Relaxed point defects in TaHf13As14 (P63)

Each is one defect in a periodic cell, named by the atoms that it adds and removes. Nearby atoms may have rearranged, and its site needn't be the most stable one. Unless it was free, the lattice is the bulk crystal's, which may come from another functional.

One interstitial O atom (As28Hf26OTa2), relaxed in r2SCAN with the lattice free:
57
Lattice="5.0232 8.6926 -0.0171 5.0286 -8.6957 0.0099 0.0092 0.0204 -12.698" pbc="T T T"
As 4.336 -4.918 -12.674
As 10.031 0.025 -12.701
As 2.885 2.493 -12.698
Ta 5.112 -2.858 -11.273
Hf 5.761 -6.59 -11.196
Hf 1.445 -1.643 -11.229
Hf 7.84 -0.341 -11.237
Hf 4.295 0.775 -11.233
Hf 7.185 3.32 -11.234
Hf 3.596 4.578 -11.229
As 3.041 -3.266 -9.688
As 4.232 6.746 -9.666
As 4.995 2.806 -9.64
As 6.518 -4.502 -9.525
As 5.742 -0.841 -9.549
As 2.143 0.395 -9.519
As 8.6 1.719 -9.514
O 5.794 5.032 -8.245
Hf 5.012 -2.911 -7.871
Hf 1.406 -1.759 -7.883
Hf 7.921 -0.437 -7.858
Hf 7.093 3.502 -7.856
Hf 5.757 -6.59 -7.85
Hf 4.313 0.852 -7.849
Hf 3.812 4.642 -7.847
As 4.298 -4.968 -6.356
As 7.179 -2.492 -6.373
As 3.579 -1.224 -6.404
As 0.046 0.025 -6.397
As 6.507 1.276 -6.445
As 2.883 2.538 -6.399
As 5.671 4.824 -5.68
Hf 6.476 -4.551 -4.854
Hf 5.736 -0.767 -4.882
Hf 2.182 0.431 -4.859
Hf 8.605 1.656 -4.869
Hf 3.007 -3.252 -4.823
Ta 4.938 2.547 -4.85
Hf 4.24 6.789 -4.841
As 5.754 -6.626 -3.162
As 5.075 -2.888 -3.158
As 1.447 -1.616 -3.169
As 7.152 3.274 -3.225
As 3.584 4.523 -3.227
As 7.859 -0.372 -3.142
As 4.282 0.757 -3.122
Hf 6.472 -4.553 -1.462
Hf 2.867 -3.346 -1.521
Hf 2.142 0.401 -1.455
Hf 8.618 1.69 -1.48
Hf 5.003 2.91 -1.549
Hf 4.317 6.606 -1.537
Hf 5.74 -0.859 -1.446
As 7.219 -2.478 -0.016
As 3.588 -1.305 -0.016
As 6.422 1.264 -0.047
As 5.743 4.955 -0.03
